Relaxed structures from a DFT study of NH2 adsorbed on Al/Rh-terminated RhAl(110)

They can include metastable forms and reference structures, such as a clean host or a free molecule. Learned potentials proposed many of the starting structures, and made any amorphous part.

A slab (Al32H2NRh32), relaxed in rev-vdW-DF2 with the first 32 atoms held:
67
Lattice="10.3569 0 0 -3.4523 9.7646 0 0 0 22.5" pbc="T T F"
Rh 0.863 1.221 6
Al 3.452 1.221 6
Rh 6.042 1.221 6
Al 8.631 1.221 6
Al 0 3.662 6
Rh 2.589 3.662 6
Al 5.178 3.662 6
Rh 7.768 3.662 6
Rh -0.863 6.103 6
Al 1.726 6.103 6
Rh 4.315 6.103 6
Al 6.905 6.103 6
Al -1.726 8.544 6
Rh 0.863 8.544 6
Al 3.452 8.544 6
Rh 6.042 8.544 6
Al 0 0 8.114
Rh 2.589 0 8.114
Al 5.178 0 8.114
Rh 7.768 0 8.114
Rh -0.863 2.441 8.114
Al 1.726 2.441 8.114
Rh 4.315 2.441 8.114
Al 6.905 2.441 8.114
Al -1.726 4.882 8.114
Rh 0.863 4.882 8.114
Al 3.452 4.882 8.114
Rh 6.042 4.882 8.114
Rh -2.589 7.324 8.114
Al 0 7.324 8.114
Rh 2.589 7.324 8.114
Al 5.179 7.324 8.114
Rh 0.866 1.221 10.189
Rh 6.037 1.239 10.215
Al 8.632 1.22 10.247
Rh 2.599 3.646 10.196
Al -0.005 3.664 10.24
Rh 7.755 3.651 10.211
Rh -0.868 6.104 10.184
Al 1.719 6.1 10.242
Rh 4.302 6.112 10.176
Al 6.91 6.115 10.234
Al -1.727 8.547 10.246
Rh 0.855 8.545 10.177
Al 3.454 8.547 10.23
Rh 6.05 8.543 10.18
Al 3.455 1.232 10.267
Al 5.177 3.662 10.256
Rh 0.847 4.887 12.245
Rh 6.027 4.953 12.208
Rh 2.58 7.33 12.245
Rh 4.31 9.749 12.23
Rh -0.856 2.449 12.252
Rh 4.276 2.552 12.319
Rh -2.585 7.337 12.258
Al 1.718 9.743 12.335
Rh -0.863 9.759 12.257
Al 10.346 0.002 12.43
Al 1.727 2.452 12.439
Al 3.414 4.93 12.409
Al 8.618 4.891 12.43
Al -0.008 7.312 12.438
Al 5.178 7.345 12.444
Al 6.968 2.404 12.597
N 5.691 2.46 14.026
H 5.565 1.642 14.628
H 5.599 3.292 14.613

A slab (Al32H2NRh32), relaxed in rev-vdW-DF2 with the first 32 atoms held:
67
Lattice="10.3569 0 0 -3.4523 9.7646 0 0 0 22.5" pbc="T T F"
Rh 0.863 1.221 6
Al 3.452 1.221 6
Rh 6.042 1.221 6
Al 8.631 1.221 6
Al 0 3.662 6
Rh 2.589 3.662 6
Al 5.178 3.662 6
Rh 7.768 3.662 6
Rh -0.863 6.103 6
Al 1.726 6.103 6
Rh 4.315 6.103 6
Al 6.905 6.103 6
Al -1.726 8.544 6
Rh 0.863 8.544 6
Al 3.452 8.544 6
Rh 6.042 8.544 6
Al 0 0 8.114
Rh 2.589 0 8.114
Al 5.178 0 8.114
Rh 7.768 0 8.114
Rh -0.863 2.441 8.114
Al 1.726 2.441 8.114
Rh 4.315 2.441 8.114
Al 6.905 2.441 8.114
Al -1.726 4.882 8.114
Rh 0.863 4.882 8.114
Al 3.452 4.882 8.114
Rh 6.042 4.882 8.114
Rh -2.589 7.324 8.114
Al 0 7.324 8.114
Rh 2.589 7.324 8.114
Al 5.179 7.324 8.114
Rh 0.867 1.226 10.195
Al 3.448 1.219 10.226
Rh 6.063 1.205 10.164
Al 8.639 1.216 10.247
Al -0.001 3.657 10.226
Al 5.179 3.667 10.226
Rh 7.767 3.662 10.184
Rh -0.885 6.118 10.164
Al 1.731 6.105 10.226
Rh 4.311 6.098 10.195
Al 6.896 6.108 10.247
Rh 0.863 8.544 10.184
Al 3.459 8.538 10.247
Rh 6.042 8.544 10.191
Al -1.733 8.55 10.247
Rh 2.589 3.662 10.277
Rh 2.588 0.029 12.243
Rh -0.837 2.45 12.243
Rh 4.441 2.353 12.191
Rh 6.014 4.874 12.243
Rh 0.735 4.973 12.191
Rh 2.59 7.296 12.243
Rh 7.755 7.332 12.257
Rh 4.328 9.756 12.257
Al 6.959 2.43 12.434
Al 8.574 4.893 12.434
Al -0.029 7.374 12.434
Al 1.754 9.717 12.434
Al 0.007 0.01 12.458
Al 5.171 7.314 12.458
Al 1.759 2.488 12.562
Al 3.419 4.835 12.562
N 2.579 3.669 13.999
H 3.249 3.195 14.623
H 1.903 4.147 14.614
